Relaxed structures from a DFT study of randomly placed interstitial H atoms in Cu (Fm-3m); 12.0 per 100 lattice sites

They can include metastable forms, forms that only their symmetry keeps from distorting, and reference structures, such as a clean host or a free molecule. Many lattices were held, and may come from another functional. Learned potentials proposed many of the starting structures, and made any amorphous part.

A periodic cell (208 Cu and 25 H atoms), relaxed in PBEsol with the lattice free:
233
Lattice="3.6053 -8.9497 8.9783 3.6055 -7.1762 -10.7906 12.638 5.3832 0.0056" pbc="T T T"
Cu 5.427 -7.229 -9.01
H 5.44 -5.397 -9.009
Cu 7.255 -5.395 -8.995
Cu 10.799 -5.392 -8.997
Cu 8.994 -3.599 -8.996
Cu 12.625 -3.604 -9.03
Cu 16.269 -3.602 -9.009
Cu 14.458 -1.81 -9.049
Cu 5.411 -9 -7.212
Cu 9.033 -8.987 -7.215
Cu 3.653 -7.227 -7.204
Cu 7.22 -7.21 -7.235
Cu 10.818 -7.177 -7.203
H 3.637 -5.365 -7.197
Cu 5.458 -5.376 -7.174
Cu 9.015 -5.383 -7.239
Cu 12.622 -5.425 -7.198
Cu 16.252 -5.393 -7.201
Cu 7.211 -3.57 -7.201
Cu 10.783 -3.628 -7.197
H 12.638 -3.635 -7.186
Cu 14.485 -3.644 -7.199
H 10.763 -1.817 -7.165
Cu 12.637 -1.796 -7.192
H 14.483 -1.818 -7.201
Cu 14.458 0.041 -7.209
Cu 5.407 -10.759 -5.413
Cu 9.036 -10.763 -5.424
Cu 7.228 -9.029 -5.416
Cu 10.834 -8.964 -5.449
Cu 5.379 -7.201 -5.428
H 7.211 -7.217 -5.408
Cu 9.05 -7.218 -5.403
Cu 12.632 -7.154 -5.408
Cu 16.244 -7.158 -5.395
Cu 3.624 -5.363 -5.362
H 9.012 -5.377 -5.422
Cu 10.845 -5.384 -5.386
Cu 14.449 -5.392 -5.388
Cu 7.175 -5.344 -5.395
Cu 1.82 -3.61 -5.388
Cu 5.427 -3.579 -5.397
Cu 8.996 -3.554 -5.382
Cu 16.251 -3.621 -5.39
Cu 7.195 -1.789 -5.396
Cu 12.636 -3.607 -5.35
Cu 10.806 -1.801 -5.342
Cu 14.466 -1.817 -5.345
Cu 12.664 -0.008 -5.344
H 7.223 -12.53 -3.62
Cu 9.07 -12.536 -3.611
Cu 10.835 -10.783 -3.619
Cu 7.226 -10.718 -3.602
Cu 14.404 -10.719 -3.635
Cu 5.398 -9.021 -3.593
Cu 9 -8.979 -3.595
H 10.826 -8.97 -3.615
Cu 12.65 -8.934 -3.611
Cu 16.235 -8.923 -3.596
Cu 3.582 -7.183 -3.591
H 5.394 -7.197 -3.582
Cu 7.24 -7.192 -3.557
Cu 14.425 -7.152 -3.601
Cu 10.836 -7.138 -3.597
Cu 18.014 -7.145 -3.598
Cu 9.012 -5.367 -3.59
Cu 12.632 -5.377 -3.6
Cu 16.237 -5.381 -3.593
Cu 5.414 -5.343 -3.577
Cu 3.629 -3.621 -3.574
Cu 7.189 -3.572 -3.586
Cu 10.833 -3.575 -3.597
Cu 14.452 -3.603 -3.596
H 3.658 -1.801 -3.564
Cu 5.456 -1.783 -3.582
Cu 8.979 -1.805 -3.596
Cu 12.663 -1.805 -3.604
Cu 7.184 0 -3.587
Cu 10.813 -0.048 -3.628
Cu 14.472 0 -3.589
Cu 12.695 1.754 -3.568
Cu 9.047 -14.33 -1.84
Cu 14.405 -12.574 -1.806
Cu 7.219 -12.518 -1.795
Cu 10.841 -12.536 -1.822
Cu 9.039 -10.75 -1.801
Cu 5.402 -10.737 -1.805
Cu 12.586 -10.747 -1.807
H 14.423 -10.742 -1.832
Cu 16.257 -10.737 -1.807
Cu 7.231 -8.974 -1.79
Cu 10.825 -8.947 -1.777
Cu 14.416 -8.903 -1.807
Cu 18.041 -8.936 -1.807
Cu 5.414 -7.169 -1.761
Cu 9.018 -7.194 -1.796
Cu 12.622 -7.14 -1.801
Cu 16.236 -7.146 -1.815
Cu 3.61 -5.372 -1.783
Cu 7.183 -5.362 -1.788
H 9.019 -5.367 -1.769
Cu 10.861 -5.358 -1.805
Cu 14.429 -5.36 -1.809
Cu 1.822 -3.604 -1.775
Cu 5.417 -3.59 -1.768
Cu 12.65 -3.578 -1.813
Cu 16.23 -3.582 -1.791
Cu 9.003 -3.543 -1.8
Cu 7.196 -1.799 -1.782
Cu 10.829 -1.832 -1.841
Cu 14.452 -1.796 -1.803
Cu 5.419 0.002 -1.773
Cu 8.949 -0.017 -1.792
H 10.827 -0.023 -1.805
Cu 12.698 -0.023 -1.796
Cu 10.826 1.814 -1.774
Cu 3.623 -1.799 -1.746
Cu 12.669 3.606 -1.737
Cu 7.192 -14.322 -0.08
Cu 5.417 -8.954 -0.054
Cu 16.247 -8.935 -0.072
Cu 14.414 -7.144 -0.064
Cu 9.043 -12.5 -0.032
Cu 7.239 -10.748 -0.028
Cu 10.824 -10.744 -0.02
Cu 14.401 -10.742 -0.023
Cu 9.029 -8.949 -0.016
Cu 12.59 -8.941 -0.025
Cu 7.223 -7.159 -0.011
Cu 10.818 -7.153 -0.015
Cu 3.605 -7.15 -0.026
Cu 18.054 -7.128 -0.048
Cu 5.419 -5.375 0.003
Cu 9.014 -5.355 0.038
Cu 16.237 -5.359 -0.035
Cu 12.616 -5.348 -0.013
Cu 3.619 -3.593 0.01
Cu 7.207 -3.578 0.021
Cu 10.826 -3.598 0
Cu 14.438 -3.567 -0.012
Cu 1.826 -1.797 0
Cu 5.416 -1.801 0.012
Cu 8.967 -1.796 0.015
H 10.824 -1.81 0.012
Cu 12.684 -1.789 0.005
Cu 0.014 -0.001 -0.006
Cu 3.633 -0.014 0
Cu 7.202 -0.011 0.02
Cu 10.825 -0.002 0.047
Cu 14.454 0.002 0.007
Cu 5.403 1.786 0.006
Cu 8.963 1.787 0.009
H 10.828 1.821 0.041
Cu 12.693 1.789 0.011
Cu 10.832 3.622 -0.006
Cu 5.419 -10.769 1.733
H 14.418 -7.145 1.734
Cu 14.443 -5.324 1.738
Cu 7.232 -12.495 1.765
Cu 9.029 -10.741 1.771
Cu 12.562 -10.744 1.784
Cu 10.806 -8.953 1.776
Cu 14.368 -8.953 1.778
H 5.423 -8.932 1.757
Cu 7.268 -8.941 1.77
H 16.236 -8.923 1.779
Cu 9.017 -7.156 1.774
Cu 12.563 -7.164 1.776
Cu 5.42 -7.117 1.785
Cu 16.282 -7.121 1.763
Cu 3.617 -5.373 1.79
Cu 7.219 -5.374 1.796
Cu 10.805 -5.365 1.774
Cu 1.82 -3.599 1.795
Cu 5.418 -3.593 1.798
Cu 9.009 -3.579 1.805
Cu 12.63 -3.563 1.761
Cu 16.22 -3.537 1.764
Cu 3.62 -1.815 1.795
Cu 7.209 -1.797 1.805
Cu 10.814 -1.765 1.831
Cu 14.461 -1.762 1.786
Cu 5.411 -0.017 1.8
Cu 8.992 0.006 1.81
Cu 12.667 0.001 1.811
Cu 10.845 1.779 1.833
Cu 12.558 -5.39 3.548
H 5.456 -10.73 3.572
Cu 7.28 -10.741 3.553
Cu 12.569 -8.962 3.597
Cu 5.432 -8.882 3.611
Cu 9.027 -8.938 3.573
Cu 10.792 -7.165 3.572
Cu 14.415 -7.205 3.588
Cu 3.609 -7.138 3.595
Cu 7.245 -7.146 3.588
Cu 5.425 -5.376 3.588
Cu 9.023 -5.37 3.583
H 14.405 -5.359 3.568
Cu 16.249 -5.338 3.559
Cu 3.614 -3.594 3.581
Cu 7.226 -3.589 3.588
Cu 10.778 -3.553 3.58
H 12.616 -3.531 3.59
Cu 14.478 -3.503 3.589
Cu 9.016 -1.778 3.59
Cu 12.636 -1.73 3.598
Cu 10.829 0.008 3.596
Cu 14.45 0.014 3.605
Cu 5.434 -10.719 5.438
Cu 7.24 -8.901 5.397
Cu 9.022 -7.162 5.392
Cu 12.548 -7.196 5.395
H 14.424 -7.18 5.406
Cu 5.439 -7.149 5.387
Cu 3.621 -5.365 5.353
Cu 7.231 -5.367 5.378
Cu 10.759 -5.366 5.393
H 12.557 -5.352 5.41
H 16.269 -5.335 5.423
Cu 9.025 -3.571 5.376
Cu 12.613 -3.503 5.442
Cu 16.255 -3.492 5.419
Cu 10.808 -1.751 5.396
Cu 14.442 -1.757 5.41
Cu 14.432 -5.301 5.457
Cu 5.437 -8.921 7.21
Cu 3.621 -7.171 7.203
Cu 7.234 -7.155 7.191
Cu 10.796 -7.164 7.206
Cu 9.017 -5.368 7.178
Cu 12.599 -5.346 7.225
Cu 14.436 -3.526 7.214

A periodic cell (208 Cu and 25 H atoms), relaxed in PBEsol with the lattice free:
233
Lattice="3.6075 -7.1926 -10.7817 -10.7896 3.6061 -7.1834 7.1924 10.7923 -3.6036" pbc="T T T"
Cu 0.037 5.405 -19.784
Cu -1.739 3.6 -19.736
Cu -5.383 -1.789 -17.983
Cu -3.6 0.008 -17.986
Cu -1.765 1.779 -17.984
Cu -3.595 3.597 -17.98
Cu 0.032 3.6 -17.99
Cu -1.764 5.377 -17.978
Cu 1.819 5.4 -18.001
H -1.821 7.168 -17.983
Cu 0.053 7.166 -17.993
Cu 5.397 3.595 -16.251
Cu -5.371 -3.604 -16.198
Cu -7.169 -1.791 -16.229
Cu -3.621 -1.796 -16.202
H -1.8 -1.808 -16.217
Cu -5.383 0.019 -16.198
Cu -1.782 0.033 -16.205
Cu -3.593 1.762 -16.2
Cu 0.039 1.786 -16.235
Cu 3.582 1.808 -16.222
H -3.601 3.584 -16.177
Cu -1.744 3.6 -16.235
Cu 1.822 3.599 -16.223
Cu -3.61 5.429 -16.186
Cu 0.037 5.408 -16.217
Cu 3.602 5.404 -16.235
Cu 1.833 7.165 -16.198
Cu -0.043 9.002 -16.17
Cu -1.822 7.195 -16.149
Cu -3.585 -3.617 -14.416
Cu 0.031 -3.611 -14.396
H -7.183 -1.797 -14.426
Cu -5.34 -1.781 -14.437
Cu -1.783 -1.793 -14.4
Cu 1.817 -1.804 -14.39
Cu -3.583 0.023 -14.403
Cu 0.033 -0.026 -14.384
Cu 3.553 0.009 -14.378
H 5.357 -0.015 -14.394
Cu -7.167 0.052 -14.382
Cu -5.394 1.8 -14.403
Cu -1.814 1.758 -14.385
H 0.045 1.776 -14.386
Cu 1.846 1.807 -14.384
Cu 5.387 1.811 -14.401
H -1.788 3.596 -14.383
Cu 0.057 3.598 -14.386
Cu 3.557 3.572 -14.387
H 5.399 3.606 -14.414
Cu 7.236 3.557 -14.401
Cu -5.404 5.375 -14.359
Cu -1.831 5.444 -14.361
H 0.012 5.414 -14.354
Cu 1.81 5.41 -14.362
H 3.589 5.405 -14.364
H 7.244 5.399 -14.404
Cu 5.408 5.456 -14.391
Cu -3.565 7.203 -14.362
Cu 0.005 7.205 -14.358
Cu 3.617 7.227 -14.35
Cu -1.844 9.011 -14.371
Cu -3.62 3.608 -14.332
H -0.021 9.004 -14.314
Cu 1.856 8.955 -14.314
Cu 0.022 -5.39 -12.637
Cu -1.79 -3.624 -12.619
Cu 1.814 -3.6 -12.595
H -5.389 -1.821 -12.597
Cu -3.581 -1.802 -12.594
H -1.774 -1.795 -12.572
Cu 0.046 -1.813 -12.603
Cu 3.597 -1.83 -12.591
Cu -5.376 0.016 -12.599
Cu -1.797 0.033 -12.568
Cu 1.807 -0.022 -12.605
Cu 5.355 -0.01 -12.557
H 7.203 -0.02 -12.594
Cu -7.231 1.833 -12.563
H -5.384 1.838 -12.572
Cu -3.55 1.806 -12.56
Cu 3.581 1.813 -12.597
Cu 7.194 1.83 -12.571
Cu -5.407 3.641 -12.565
Cu 9.003 3.585 -12.628
Cu -3.602 5.405 -12.581
Cu 7.186 5.417 -12.561
Cu -3.582 9.005 -12.578
Cu -1.816 10.814 -12.564
Cu 0.014 1.798 -12.54
Cu -1.789 3.601 -12.532
Cu 1.801 3.612 -12.546
Cu 5.395 3.605 -12.549
Cu 0.013 5.419 -12.513
Cu 3.601 5.413 -12.517
Cu -5.41 7.209 -12.546
Cu -1.807 7.21 -12.55
Cu 1.817 7.213 -12.526
Cu 5.399 7.216 -12.549
Cu -0.009 9 -12.513
Cu 3.619 8.997 -12.538
Cu 1.847 -5.398 -10.789
Cu 0.005 -3.555 -10.782
Cu 3.601 -3.605 -10.791
Cu 1.804 -1.841 -10.782
Cu 5.381 -1.826 -10.798
Cu -0.027 -0.003 -10.774
H 1.801 -0.029 -10.771
Cu 3.637 -0.047 -10.782
Cu -8.997 1.829 -10.765
Cu -1.785 1.798 -10.764
Cu 1.758 1.835 -10.761
H 3.588 1.828 -10.782
Cu 5.409 1.811 -10.78
Cu -7.209 3.618 -10.754
Cu -3.583 3.572 -10.752
Cu 0.006 3.605 -10.769
Cu 7.152 3.607 -10.788
Cu 3.592 3.651 -10.759
Cu -5.436 5.4 -10.764
H -3.591 5.406 -10.764
Cu -1.757 5.406 -10.765
Cu 1.803 5.418 -10.763
Cu 5.398 5.412 -10.773
Cu 8.943 5.404 -10.796
Cu -3.597 7.241 -10.772
Cu 0.002 7.215 -10.768
Cu 3.61 7.214 -10.756
Cu 7.152 7.216 -10.774
Cu -5.393 8.96 -10.788
Cu -1.801 9.005 -10.775
Cu 1.808 9.011 -10.768
Cu -3.555 10.805 -10.784
Cu -0.006 10.806 -10.788
Cu -1.802 12.602 -10.795
Cu -1.795 -1.8 -10.733
H -5.377 0.02 -10.728
Cu -3.549 0.007 -10.737
Cu -7.244 0.058 -10.745
Cu -5.398 1.854 -10.718
Cu 1.802 -3.575 -9.019
Cu -0.015 -1.793 -8.973
Cu 3.614 -1.802 -8.988
Cu -1.785 0.007 -8.964
Cu 5.367 -0.013 -8.978
Cu -7.214 1.819 -8.96
Cu -3.58 1.809 -8.965
Cu 0.008 1.795 -8.975
Cu 3.595 1.8 -8.95
Cu -9 3.615 -8.977
Cu -5.401 3.597 -8.964
Cu -1.775 3.594 -9.009
Cu 1.79 3.61 -8.972
Cu 5.401 3.615 -9.006
Cu -7.198 5.401 -8.972
Cu -3.592 5.413 -8.951
Cu 0.013 5.417 -8.991
Cu 3.597 5.417 -8.984
Cu 7.18 5.419 -8.974
Cu -5.397 7.206 -8.974
Cu -1.781 7.211 -8.991
Cu 1.806 7.22 -8.991
Cu 5.403 7.213 -8.983
Cu -7.193 8.945 -8.979
Cu -3.585 8.99 -8.987
Cu 0.004 9.01 -9.001
Cu 3.604 9.013 -8.99
Cu -1.791 10.8 -8.998
Cu 1.803 10.801 -8.998
Cu 0.002 12.586 -9.018
Cu -5.387 0.018 -8.918
Cu 1.793 -0.011 -8.944
Cu 8.971 7.228 -8.948
H 1.775 -3.545 -7.184
Cu -1.79 -1.781 -7.159
Cu 1.793 -1.745 -7.183
Cu -3.584 0.01 -7.176
Cu 0.004 0.004 -7.179
Cu 3.588 0.01 -7.193
Cu -5.39 1.804 -7.183
Cu -1.783 1.754 -7.177
Cu 1.797 1.795 -7.189
Cu -10.782 3.601 -7.194
Cu -7.206 3.592 -7.197
Cu -3.613 3.594 -7.193
H -1.786 3.573 -7.188
Cu 0.038 3.587 -7.192
Cu 3.564 3.591 -7.202
H 5.406 3.602 -7.186
Cu -5.395 5.4 -7.242
Cu -1.782 5.428 -7.205
Cu 1.797 5.411 -7.238
Cu 5.395 5.44 -7.19
Cu -3.571 7.196 -7.209
Cu -0.001 7.211 -7.218
Cu 3.608 7.215 -7.214
Cu 7.194 7.211 -7.184
Cu -1.791 8.999 -7.221
Cu 1.795 9.006 -7.221
Cu 5.408 9.009 -7.204
Cu -0.001 10.8 -7.225
Cu 3.603 10.796 -7.214
Cu 1.791 7.251 -5.459
Cu -0.008 -1.772 -5.372
Cu -1.794 0.011 -5.379
Cu 1.799 0.006 -5.38
Cu -3.595 1.793 -5.39
Cu 0.014 1.785 -5.381
Cu 3.582 1.789 -5.377
Cu 1.801 3.548 -5.394
Cu -5.388 3.556 -5.405
Cu -1.789 3.587 -5.362
Cu -3.557 5.404 -5.397
Cu -0.031 5.395 -5.402
H 1.791 5.38 -5.417
Cu 3.616 5.392 -5.411
Cu -1.779 7.189 -5.422
Cu 5.401 7.205 -5.443
Cu 3.61 9.012 -5.444
Cu 7.202 9.009 -5.409
Cu 5.408 10.794 -5.426
Cu 3.598 7.206 -3.657
Cu 0.01 0.008 -3.591
Cu -5.395 1.801 -3.611
Cu -1.785 1.79 -3.598
Cu 1.796 1.797 -3.581
Cu -0.01 3.576 -3.596
Cu 3.598 3.583 -3.588
Cu 1.788 5.334 -3.57
H 5.437 7.196 -3.62
Cu 5.41 9.033 -3.619
Cu -0.002 1.797 -1.799
Cu 1.786 3.58 -1.803

A periodic cell (208 Cu and 25 H atoms), relaxed in PBEsol with the lattice free:
233
Lattice="0.0053 7.1894 10.7801 -0.0012 -10.7856 7.1877 14.3838 0.0044 0.0042" pbc="T T T"
Cu -0.001 0.005 0.006
Cu 7.2 0.003 0.005
Cu 3.608 -1.818 1.809
Cu 7.193 -1.796 1.8
Cu 10.799 -1.794 1.842
Cu 14.368 -1.787 1.82
Cu 1.764 0 1.806
H 3.607 0.005 1.793
Cu 5.437 0.001 1.796
Cu 8.982 -0.02 1.816
Cu 12.588 0.013 1.807
Cu 1.781 -5.368 3.64
Cu 5.385 -5.372 3.604
Cu 9.027 -5.387 3.607
Cu 12.581 -5.39 3.616
Cu 3.623 -3.581 3.604
Cu 7.188 -3.56 3.594
Cu 10.796 -3.597 3.592
Cu 14.354 -3.586 3.612
Cu 1.789 -1.797 3.572
Cu 5.409 -1.8 3.603
Cu 8.989 -1.794 3.557
Cu 12.582 -1.788 3.603
Cu 3.618 0.01 3.621
Cu 7.172 0.003 3.597
Cu 10.799 0.004 3.592
Cu 14.371 0.01 3.6
Cu 1.802 1.756 3.605
Cu 5.408 1.81 3.601
Cu 8.978 1.798 3.629
Cu 12.577 1.787 3.613
Cu 1.766 -7.191 5.388
H 3.599 -7.196 5.433
Cu 5.428 -7.185 5.407
Cu 8.996 -7.196 5.402
Cu 12.574 -7.19 5.396
Cu 7.195 -5.384 5.427
Cu 10.783 -5.385 5.387
Cu 14.375 -5.383 5.4
Cu 3.61 -5.35 5.388
Cu 1.804 -3.616 5.395
Cu 5.393 -3.581 5.408
Cu 8.997 -3.613 5.398
Cu 12.574 -3.584 5.398
H 1.797 -1.799 5.39
Cu 3.635 -1.785 5.39
Cu 7.162 -1.793 5.399
H 9 -1.789 5.378
Cu 10.818 -1.785 5.384
Cu 14.344 -1.782 5.396
Cu 1.808 0.032 5.39
Cu 5.399 0.004 5.388
Cu 8.981 0.031 5.377
Cu 12.58 0.007 5.394
Cu 3.615 1.786 5.394
Cu 7.186 1.789 5.389
Cu 10.775 1.778 5.385
Cu 14.382 1.771 5.399
Cu 1.806 3.587 5.423
Cu 5.395 3.587 5.396
Cu 8.98 3.582 5.397
Cu 12.585 3.58 5.377
Cu 0.003 -7.196 7.139
Cu 12.565 -5.393 7.133
Cu 14.383 -3.583 7.144
Cu 7.199 3.58 7.146
Cu 10.784 -10.75 7.19
Cu 1.789 -8.999 7.178
Cu 5.421 -8.992 7.189
Cu 8.986 -8.99 7.157
Cu 12.571 -8.998 7.177
Cu 3.605 -7.193 7.224
Cu 7.188 -7.181 7.179
Cu 10.784 -7.199 7.166
Cu 1.815 -5.382 7.168
Cu 5.397 -5.391 7.188
Cu 8.997 -5.4 7.172
Cu 3.613 -3.592 7.189
Cu 7.186 -3.592 7.154
Cu 10.777 -3.584 7.179
Cu 1.815 -1.78 7.211
Cu 5.392 -1.779 7.186
Cu 8.995 -1.767 7.209
Cu 12.568 -1.777 7.176
Cu 3.615 0.012 7.189
Cu 7.181 0.016 7.185
Cu 10.788 0.019 7.188
Cu 14.378 0.015 7.188
Cu 1.804 1.783 7.179
Cu 5.395 1.794 7.175
Cu 8.992 1.778 7.175
Cu 12.578 1.764 7.186
Cu 0.041 3.577 7.181
Cu 3.594 3.578 7.18
Cu 10.745 3.576 7.176
H 12.597 3.569 7.181
Cu 1.839 -7.192 8.942
Cu 10.744 -5.398 8.943
Cu 10.783 -1.779 8.944
Cu 14.373 -1.743 8.931
Cu 3.61 -8.961 8.974
Cu 7.157 -8.977 8.989
H 8.987 -8.99 8.987
Cu 10.815 -8.987 8.989
Cu 14.375 -9.028 8.984
H 0.01 -7.239 8.964
Cu 5.4 -7.192 8.977
Cu 8.981 -7.168 8.975
Cu 12.55 -7.237 8.978
Cu 0.035 -5.394 8.978
Cu 3.613 -5.39 8.972
Cu 7.192 -5.434 8.982
H 12.567 -5.408 8.954
H 0.019 -3.579 8.962
Cu 1.844 -3.598 8.969
Cu 5.369 -3.594 8.982
H 7.177 -3.605 8.953
Cu 9.009 -3.586 8.964
Cu 12.549 -3.56 8.965
Cu 3.607 -1.79 8.969
Cu 7.198 -1.753 8.97
Cu 1.812 0.011 8.961
Cu 5.402 0.011 8.976
Cu 8.986 0.018 8.977
Cu 12.572 0.026 8.972
Cu 3.611 1.792 8.973
Cu 7.197 1.764 8.982
Cu 10.771 1.791 8.994
Cu 14.385 1.782 8.979
Cu 5.365 3.549 8.981
Cu 12.588 3.543 9.019
Cu 1.799 3.581 8.951
H 7.208 3.568 8.978
Cu 9.023 3.576 8.981
Cu 0.02 5.396 8.989
Cu 3.583 5.385 8.984
H 5.414 5.392 8.991
Cu 7.248 5.423 8.984
Cu 10.742 5.4 8.954
H 12.576 5.393 8.986
Cu 3.608 -3.589 10.737
Cu 3.61 0.004 10.726
Cu 1.797 1.754 10.743
H 1.805 -7.208 10.799
Cu 3.636 -7.201 10.78
Cu 7.188 -7.184 10.792
Cu 10.782 -7.237 10.808
Cu 14.35 -7.207 10.836
Cu 1.82 -5.371 10.79
Cu 5.39 -5.414 10.77
Cu 8.964 -5.406 10.784
H 10.782 -5.424 10.801
Cu 12.605 -5.385 10.838
Cu 7.197 -3.593 10.776
Cu 10.772 -3.579 10.793
Cu 14.384 -3.617 10.826
H 0.006 -1.787 10.771
Cu 1.83 -1.777 10.76
Cu 5.407 -1.775 10.75
Cu 8.961 -1.767 10.777
H 10.767 -1.751 10.788
Cu 12.575 -1.78 10.789
Cu 7.196 0.012 10.778
Cu 10.794 0.049 10.792
Cu 14.367 0.038 10.774
Cu 5.402 1.798 10.783
Cu 9 1.785 10.8
Cu 12.585 1.795 10.793
Cu 10.782 3.55 10.798
H 1.787 3.586 10.771
Cu 3.63 3.592 10.784
Cu 7.219 3.587 10.822
Cu 14.35 3.583 10.795
Cu 1.792 5.416 10.782
Cu 5.408 5.391 10.814
Cu 8.973 5.404 10.798
H 10.789 5.382 10.81
Cu 12.625 5.393 10.83
Cu 1.775 -3.593 12.545
H 3.626 0.013 12.539
Cu 7.195 1.8 12.546
Cu 3.619 -5.436 12.588
Cu 7.194 -5.426 12.581
Cu 10.769 -5.383 12.616
Cu 14.382 -5.387 12.588
H 3.597 -3.616 12.551
Cu 5.401 -3.585 12.572
H 7.2 -3.587 12.602
Cu 9.01 -3.575 12.59
Cu 12.583 -3.581 12.611
Cu 3.61 -1.785 12.572
Cu 10.788 -1.778 12.625
Cu 14.368 -1.773 12.613
Cu 7.195 -1.747 12.573
Cu 1.767 -0.027 12.597
Cu 5.434 -0.002 12.577
Cu 8.993 0.009 12.591
Cu 12.581 0.023 12.61
H 1.795 1.806 12.604
Cu 3.65 1.835 12.597
Cu 10.789 1.798 12.597
Cu 14.346 1.787 12.603
Cu 1.799 3.638 12.625
Cu 5.403 3.611 12.568
Cu 8.997 3.591 12.589
Cu 12.596 3.584 12.599
Cu 12.577 -5.361 14.346
Cu 1.795 -5.435 14.383
Cu 5.402 -5.403 14.35
Cu 8.999 -5.393 14.368
H 1.797 -3.618 14.385
Cu 3.639 -3.576 14.409
Cu 7.206 -3.583 14.41
Cu 10.77 -3.575 14.37
Cu 14.359 -3.579 14.374
Cu 1.778 -1.77 14.391
Cu 5.425 -1.792 14.396
Cu 8.997 -1.773 14.382
Cu 12.581 -1.784 14.384
Cu 3.613 -0.006 14.391
Cu 7.198 -0.026 14.386
Cu 10.79 0.007 14.39
Cu 14.372 -0.002 14.405
H 7.222 1.795 14.371
Cu 1.8 -3.6 16.209
Cu 5.413 -3.563 16.18
Cu 8.986 -3.577 16.165
Cu 12.589 -3.556 16.16
Cu 3.611 -1.828 16.19
Cu 7.208 -1.787 16.179
Cu 10.786 -1.801 16.169
Cu 14.372 -1.796 16.19
Cu 3.602 -3.594 17.943
